Relaxed surfaces of Sr2La5Th5O18I3 (Cmcm)

Miller indices refer to the conventional cell with roughly a = 27.9 Å, b = 17.2 Å, c = 5.7 Å. A slab's termination, or an adsorbate's site, needn't be the most stable one. Unless it was free, the lattice is the bulk crystal's, which may come from another functional.

A (110) slab (6 I, 10 La, 36 O, 4 Sr and 10 Th atoms), relaxed in r2SCAN:
66
Lattice="5.702 0 0 0 16.371 0 0 0 29.8686" pbc="T T F"
I 1.425 2.982 8.06
Sr 1.425 16.04 8.491
O 0.011 14.191 8.834
O 2.84 14.191 8.834
La 1.425 12.604 9.26
I 4.276 5.628 9.825
La 4.276 2.057 10.072
O 2.882 0.268 10.327
O 5.671 0.268 10.327
Th 4.276 14.644 10.605
I 1.425 8.545 11.114
O 0.001 12.687 11.131
O 2.85 12.687 11.131
La 1.425 4.441 11.556
O 0.002 2.636 11.832
O 2.848 2.636 11.832
La 4.276 10.973 11.831
Th 1.425 0.604 12.221
O 0.005 15.098 12.661
O 2.846 15.098 12.661
La 4.276 6.83 13.116
Th 1.425 13.088 13.121
O 0.007 5.02 13.317
O 2.844 5.02 13.317
O 0.014 11.223 13.48
O 2.837 11.223 13.48
Th 4.276 3.057 13.795
O 0.001 1.14 14.18
O 2.85 1.14 14.18
Sr 1.425 9.418 14.467
Th 4.276 15.502 14.543
O 2.887 7.389 14.811
O 5.666 7.389 14.811
O 0.036 13.673 15.058
O 2.815 13.673 15.058
Th 1.425 5.56 15.326
Sr 4.276 11.644 15.402
O 2.852 3.551 15.689
O 5.701 3.551 15.689
Th 1.425 1.634 16.074
O 2.865 9.839 16.388
O 5.688 9.839 16.388
O 2.858 16.042 16.552
O 5.695 16.042 16.552
Th 4.276 7.974 16.748
La 1.425 14.232 16.752
O 2.856 5.964 17.208
O 5.697 5.964 17.208
Th 4.276 4.087 17.648
O 2.853 2.055 18.037
O 5.699 2.055 18.037
La 1.425 10.09 18.037
La 4.276 0.25 18.312
O 2.852 8.375 18.737
O 5.701 8.375 18.737
I 4.276 12.517 18.755
Th 1.425 6.418 19.263
O 0.031 4.423 19.542
O 2.82 4.423 19.542
La 1.425 2.634 19.797
I 1.425 15.434 20.043
La 4.276 8.458 20.608
O 2.862 6.871 21.035
O 5.691 6.871 21.035
Sr 4.276 5.022 21.378
I 4.276 1.709 21.809

A (531) slab (24 I, 40 La, 144 O, 16 Sr and 40 Th atoms), relaxed in r2SCAN with the first 130 atoms held:
264
Lattice="17.3356 0 0 -3.2036 24.259 0 0 0 27.5402" pbc="T T F"
O 6.823 0.343 11.235
O 10.022 2.776 11.197
O 0.859 18.201 11.219
O 4.023 20.608 11.182
O 9.581 6.711 11.261
O 8.552 10.911 11.34
O 11.854 13.374 11.291
O 15.018 15.781 11.253
O 14.534 19.733 11.33
O 0.404 22.167 11.286
O 3.128 1.872 11.371
O 6.312 4.323 11.368
I -0.017 12.716 11.435
I 3.623 14.944 11.41
O 8.12 14.866 11.419
O 11.319 17.299 11.381
O 10.891 21.237 11.392
O 14.074 23.69 11.389
O 7.648 18.815 11.528
La 3.047 18.675 11.84
I 14.047 10.011 11.87
La 13.984 13.809 11.919
La -0.131 16.214 11.904
Sr 6.423 20.963 11.888
Th 9.203 0.597 12.021
Th 8.65 4.665 12
Th 2.774 22.49 11.988
Th 5.523 2.172 12.076
Sr 8.237 8.559 12.125
Sr 10.843 11.216 12.133
La 7.51 12.707 12.099
La 6.946 16.789 12.065
Th -0.524 20.074 12.061
La 12.133 2.987 12.192
La 11.569 7.069 12.159
Th 13.556 17.604 12.181
Th 9.877 19.179 12.236
Th -0.936 23.96 12.196
La 5.096 5.966 12.338
Th 10.43 15.111 12.258
Th 13.102 21.545 12.269
La 16.032 1.101 12.417
La 1.874 3.562 12.354
I 5.033 9.765 12.388
Sr 9.453 23.071 12.369
O 11.432 0.96 12.729
I 15.457 4.831 12.847
O 10.959 4.91 12.838
I 1.761 7.059 12.823
O 4.546 0.042 12.927
O 7.761 2.477 12.877
O 10.527 8.865 12.917
O 12.767 15.453 12.889
O -1.384 17.904 12.886
O 1.802 20.345 12.869
O 4.985 22.798 12.866
O 0.885 1.575 13.038
O 4.061 3.995 13.004
O 7.226 6.402 12.967
O 9.498 13.064 12.997
O 12.257 19.433 13.022
O -1.864 21.868 12.972
O 9.058 17 13.061
O 11.853 23.427 13.076
O 8.577 20.93 13.155
O 12.378 3.114 14.385
O 9.102 0.617 14.464
O 8.698 4.611 14.518
O 11.897 7.044 14.479
O 11.457 10.98 14.543
O -0.442 20.049 14.536
O 2.735 22.469 14.502
O 5.484 2.177 14.569
O 10.427 15.179 14.623
O 13.729 17.642 14.573
O -0.927 24.002 14.613
O 15.97 1.247 14.674
O 1.818 3.699 14.671
O 5.004 6.14 14.654
O 8.188 8.592 14.651
I 1.858 16.985 14.718
O 9.996 19.134 14.702
I 5.498 19.213 14.693
O 13.194 21.567 14.663
O 9.523 23.084 14.811
La 4.923 22.943 15.123
Sr 11.502 0.973 15.171
I -1.413 14.279 15.153
La -1.476 18.078 15.202
La 1.745 20.483 15.187
Th 4.556 0.084 15.344
Th 7.853 2.5 15.271
Th 11.078 4.866 15.304
Th 10.525 8.934 15.283
La 8.822 21.058 15.348
Th 7.398 6.44 15.359
La 13.444 11.337 15.441
Sr 10.112 12.828 15.407
Sr 12.718 15.485 15.416
La 9.386 16.975 15.382
Th 4.143 3.97 15.479
La 14.009 7.255 15.475
Th 12.305 19.379 15.54
Th -1.904 21.873 15.464
Th 11.752 23.447 15.519
Th 0.845 1.554 15.552
La 3.75 7.83 15.636
La 6.971 10.235 15.621
Sr 14.532 3.081 15.652
La 0.572 5.369 15.7
I 6.908 14.033 15.67
O 13.307 5.229 16.012
O 10.064 2.807 16.148
I -0.003 9.1 16.13
O 12.835 9.178 16.121
I 3.636 11.328 16.105
O 6.881 0.355 16.152
O 6.421 4.311 16.21
O 9.636 6.746 16.159
O 9.101 10.67 16.25
O 12.403 13.133 16.2
O 14.643 19.721 16.172
O 0.491 22.173 16.169
O 3.215 1.877 16.254
O 2.76 5.844 16.321
O 5.937 8.264 16.287
O 11.374 17.333 16.279
O 10.933 21.268 16.343
O 14.132 23.701 16.305
O -0.404 3.436 16.359
I 15.332 8.943 7.64
I 2.3 11.54 7.641
O 13.049 11.823 7.819
O -1.137 14.164 7.794
O 6.101 14.562 7.81
O 1.99 16.422 7.822
O 5.229 18.931 7.848
O 7.63 2.292 7.95
O 6.576 10.663 7.887
O 10.038 9.21 8.033
O 4.804 22.777 8.028
O 6.693 6.667 8.099
O -1.515 17.944 8.129
O 1.686 20.327 8.068
O 1.271 24.22 8.074
O 12.645 15.545 8.218
O 9.136 16.845 8.183
O 12.303 19.375 8.207
O -1.864 21.798 8.161
La 12.117 9.758 8.344
La 5.424 12.585 8.299
O 9.474 13.074 8.298
La 15.214 12.174 8.353
La 1.048 14.564 8.41
Sr 4.539 16.741 8.371
La 5.825 8.5 8.579
Th 6.759 0.324 8.819
La 9.619 2.809 8.85
Sr 6.373 4.279 8.812
Th 0.88 18.256 8.809
Th 4.127 20.541 8.755
Sr 9.034 6.97 8.854
Th 14.871 15.901 8.873
Th 0.449 22.114 8.893
La 6.943 22.979 8.888
La 3.284 1.673 9.029
I 12.241 5.429 9.02
Th 8.664 10.88 9.035
Th 11.668 13.423 8.977
Th 8.112 14.969 8.993
Th 11.221 17.272 9.025
Sr 7.524 18.709 8.972
Th 14.531 19.686 8.968
I 13.525 0.182 9.075
La 11.011 20.99 9.122
La -3.099 23.458 9.061
I 3.219 5.343 9.317
I -0.13 2.636 9.363
O 6.417 20.918 9.408
O 9.054 0.653 9.592
O 8.599 4.593 9.6
O 11.005 11.188 9.639
O 14.102 13.664 9.629
O -0.088 16.107 9.624
O 3.083 18.455 9.61
O 5.36 2.109 9.699
O 7.662 8.816 9.695
O -0.508 20.027 9.736
O 2.628 22.473 9.693
O -0.978 23.975 9.742
O 7.102 12.752 9.788
O 6.628 16.631 9.833
O 13.618 17.618 9.802
O 9.921 19.167 9.767
O 13.154 21.572 9.762
O 10.397 15.184 9.865
O 7.271 23.114 11.097
O 13.683 0.93 16.443
O 7.337 6.426 17.738
O 14.327 7.413 17.707
O 10.558 8.86 17.676
O 4.597 0.069 17.798
O 0.991 1.571 17.847
O 7.801 2.472 17.778
O 4.127 4.018 17.805
O 11.033 4.877 17.774
O 13.853 11.293 17.752
O 13.293 15.228 17.846
O -1.741 21.935 17.841
O 0.536 5.59 17.931
O 3.707 7.937 17.916
O 6.853 10.381 17.911
O 9.95 12.856 17.901
O 12.356 19.451 17.94
O 11.901 23.392 17.949
O 14.538 3.126 18.132
I 0.4 18.702 18.224
I 3.749 21.408 18.177
La 9.944 3.054 18.418
La 6.718 0.586 18.479
Th 9.734 6.772 18.515
Th 12.843 9.075 18.548
Th 12.291 13.164 18.505
I 8.714 18.615 18.52
La 0.336 22.371 18.511
I 7.43 23.862 18.466
Th 3.17 1.93 18.648
Th 6.423 4.358 18.572
Sr 13.431 5.335 18.569
Th 9.287 10.621 18.563
La 14.012 1.065 18.653
Th 2.739 5.788 18.732
Th 6.084 8.143 18.667
Sr 11.921 17.074 18.687
Sr 14.582 19.766 18.728
La 11.336 21.236 18.691
Th 14.196 23.72 18.721
Th 16.828 3.503 18.785
La 15.13 15.544 18.961
La 2.572 9.48 19.13
Sr -0.92 7.304 19.17
O 11.481 10.97 19.242
La 15.531 11.459 19.241
La 5.741 11.87 19.187
La 8.838 14.286 19.196
O 8.652 4.669 19.333
O 8.31 8.5 19.322
O 5.483 2.246 19.379
O 5.134 6.1 19.411
O 11.819 7.2 19.357
O 14.262 17.377 19.441
O 16.151 1.267 19.512
O 1.933 3.717 19.472
O 10.917 14.835 19.507
O -0.855 24.083 19.466
O 13.325 21.752 19.59
O 15.726 5.113 19.692
O 1.629 7.623 19.718
O 14.853 9.482 19.73
O 4.757 9.88 19.746
O 7.905 12.221 19.721
O 14.379 13.381 19.654
I 1.32 12.504 19.899
I 5.623 15.101 19.9

A (010) slab (12 I, 20 La, 72 O, 8 Sr and 20 Th atoms), relaxed in r2SCAN:
132
Lattice="5.702 0 0 0 27.6747 0 0 0 37.2334" pbc="T T F"
I 1.425 3.132 8.115
I 1.425 24.542 8.115
I 4.276 0 8.22
Sr 1.425 5.691 10.225
Sr 1.425 21.983 10.225
La 1.425 0 10.27
La 4.276 2.821 10.292
La 4.276 24.853 10.292
O 0.003 1.404 11.485
O 2.848 1.404 11.485
O 2.881 4.213 11.47
O 5.672 4.213 11.47
O 0.011 7.081 11.501
O 2.84 7.081 11.501
O 0.011 20.594 11.501
O 2.84 20.594 11.501
O 2.881 23.462 11.47
O 5.672 23.462 11.47
O 0.003 26.271 11.485
O 2.848 26.271 11.485
La 1.425 8.19 12.704
La 1.425 19.485 12.704
Th 4.276 5.744 12.756
Th 4.276 21.93 12.756
Th 4.276 0 12.904
Th 1.425 2.91 12.875
Th 1.425 24.764 12.875
O 0.001 7.124 14.248
O 2.85 7.124 14.248
O 0.001 20.551 14.248
O 2.85 20.551 14.248
O 0.002 1.422 14.27
O 2.849 1.422 14.27
O 0.004 4.272 14.263
O 2.847 4.272 14.263
O 0.004 23.402 14.263
O 2.847 23.402 14.263
O 0.002 26.253 14.27
O 2.849 26.253 14.27
Th 1.425 0 15.593
Th 4.276 2.932 15.626
Th 4.276 24.743 15.626
Th 1.425 5.729 15.712
La 4.276 8.202 15.749
La 4.276 19.472 15.749
Th 1.425 21.946 15.712
I 1.425 10.649 16.439
I 1.425 17.026 16.439
I 4.276 13.837 16.882
O 0.037 4.204 17.05
O 2.814 4.204 17.05
O 0.013 7.119 17.015
O 2.838 7.119 17.015
O 0.013 20.556 17.015
O 2.838 20.556 17.015
O 0.037 23.47 17.05
O 2.814 23.47 17.05
O 2.857 1.405 17.059
O 5.696 1.405 17.059
O 2.857 26.27 17.059
O 5.696 26.27 17.059
La 4.276 0 18.224
La 1.425 2.84 18.184
La 1.425 24.834 18.184
Sr 4.276 5.736 18.416
Sr 4.276 21.939 18.416
Sr 1.425 8.102 18.817
Sr 1.425 19.573 18.817
La 4.276 10.997 19.049
La 1.425 13.837 19.01
La 4.276 16.678 19.049
O 2.864 6.718 20.218
O 5.689 6.718 20.218
O 2.888 9.633 20.184
O 5.665 9.633 20.184
O 0.006 12.432 20.175
O 2.845 12.432 20.175
O 0.006 15.243 20.175
O 2.845 15.243 20.175
O 2.888 18.042 20.184
O 5.665 18.042 20.184
O 2.864 20.956 20.218
O 5.689 20.956 20.218
I 1.425 0 20.352
I 4.276 3.189 20.794
I 4.276 24.486 20.794
La 1.425 5.635 21.484
Th 4.276 8.109 21.522
Th 4.276 19.566 21.522
La 1.425 22.04 21.484
Th 1.425 10.906 21.608
Th 4.276 13.837 21.64
Th 1.425 16.769 21.608
O 2.852 6.714 22.985
O 5.701 6.714 22.985
O 2.855 9.565 22.97
O 5.698 9.565 22.97
O 2.853 12.416 22.964
O 5.7 12.416 22.964
O 2.853 15.259 22.964
O 5.7 15.259 22.964
O 2.855 18.11 22.97
O 5.698 18.11 22.97
O 2.852 20.961 22.985
O 5.701 20.961 22.985
Th 1.425 13.837 24.33
Th 4.276 10.927 24.358
Th 4.276 16.748 24.358
La 4.276 5.647 24.53
Th 1.425 8.093 24.478
Th 1.425 19.582 24.478
La 4.276 22.027 24.53
O 2.862 6.757 25.732
O 5.691 6.757 25.732
O 2.854 12.434 25.748
O 5.699 12.434 25.748
O 2.854 15.241 25.748
O 5.699 15.241 25.748
O 2.862 20.918 25.732
O 5.691 20.918 25.732
O 0.03 9.625 25.764
O 2.821 9.625 25.764
O 0.03 18.05 25.764
O 2.821 18.05 25.764
La 1.425 11.016 26.942
La 1.425 16.659 26.942
Sr 4.276 8.146 27.008
La 4.276 13.837 26.964
Sr 4.276 19.529 27.008
I 1.425 13.837 29.013
I 4.276 10.705 29.118
I 4.276 16.97 29.118
